Relaxed point defects in RhTaO4 (Pbcn)

Each is one defect in a periodic cell, named by the atoms that it adds and removes. Nearby atoms may have rearranged, and its site needn't be the most stable one. Unless it was free, the lattice is the bulk crystal's, which may come from another functional.

Ta in place of one Rh atom (O64Rh15Ta17, charge +2), loosely relaxed in r2SCAN:
96
Lattice="9.2391 5.674 0 9.2391 -5.674 0 0 5.674 -10.1853" pbc="T T T"
Ta 4.611 5.643 -10.159
Ta 9.242 5.677 -10.154
Ta 6.896 8.466 -10.17
O 5.914 4.306 -9.398
O 10.519 4.316 -9.405
O 15.152 4.33 -9.396
O 5.645 7.147 -9.373
O 10.285 7.162 -9.391
O 14.92 7.173 -9.405
O 10.515 10.002 -9.403
O 10.26 1.481 -9.345
O 8.239 0.113 -8.535
O 3.371 2.907 -8.531
O 8.003 2.877 -8.485
O 12.623 2.881 -8.547
O 3.545 5.719 -8.519
O 8.159 5.711 -8.53
O 12.796 5.723 -8.549
O 8.01 8.556 -8.547
Rh 4.626 1.553 -7.653
Rh 11.574 4.395 -7.655
Rh 16.187 4.379 -7.65
Ta 9.24 1.612 -7.639
Rh 13.854 1.553 -7.627
Rh 2.292 4.379 -7.63
Rh 6.906 4.394 -7.626
Rh 9.241 7.221 -7.64
O 10.477 2.877 -6.794
O 14.936 5.72 -6.761
O 10.241 0.114 -6.745
O 5.856 2.882 -6.731
O 15.109 2.907 -6.749
O 5.685 5.722 -6.731
O 10.322 5.711 -6.749
O 10.471 8.557 -6.732
O 7.965 -1.346 -5.877
O 3.596 1.474 -5.906
O 8.218 1.481 -5.934
O 12.798 1.5 -5.875
O 3.327 4.33 -5.884
O 7.96 4.315 -5.876
O 12.566 4.306 -5.883
O 8.195 7.163 -5.889
Ta 13.836 -0.003 -5.096
Ta 2.344 2.791 -5.108
Ta 6.896 2.838 -5.066
Ta 16.161 2.819 -5.085
Ta 13.868 5.642 -5.122
Ta 9.236 5.676 -5.128
Ta 9.228 -0.086 -4.991
Ta 11.576 2.828 -5.003
O 10.307 -1.512 -4.287
O 5.889 1.334 -4.306
O 10.479 1.34 -4.307
O 15.124 1.344 -4.297
O 5.648 4.187 -4.303
O 10.262 4.169 -4.313
O 14.902 4.184 -4.296
O 10.52 7.009 -4.31
O 8.015 -2.874 -3.451
O 3.555 -0.032 -3.462
O 3.402 2.804 -3.455
O 8.13 -0.027 -3.419
O 12.776 -0.036 -3.444
O 7.998 2.793 -3.442
O 12.635 2.821 -3.423
O 8.176 5.631 -3.45
Rh 2.334 1.305 -2.564
Rh 16.187 1.29 -2.555
Rh 9.23 4.127 -2.556
Rh 9.25 -1.547 -2.538
Rh 6.907 1.305 -2.53
Rh 11.533 1.291 -2.54
Rh 4.621 4.141 -2.546
Rh 13.859 4.168 -2.547
O 10.482 -2.881 -1.653
O 14.945 -0.035 -1.65
O 15.084 2.82 -1.673
O 10.35 5.647 -1.676
O 5.686 -0.031 -1.634
O 10.304 -0.042 -1.646
O 5.839 2.803 -1.639
O 10.465 2.799 -1.644
O 8 -4.334 -0.788
O 3.578 -1.491 -0.798
O 8.217 -1.505 -0.781
O 12.831 -1.488 -0.79
O 3.351 1.334 -0.788
O 7.958 1.335 -0.785
O 12.594 1.344 -0.799
O 8.173 4.161 -0.807
Ta 6.903 -2.847 -0.092
Ta 9.251 5.587 -0.104
Ta 11.582 -2.836 -0.027
Ta 13.882 -0.003 0
Ta 11.557 2.819 -0.009
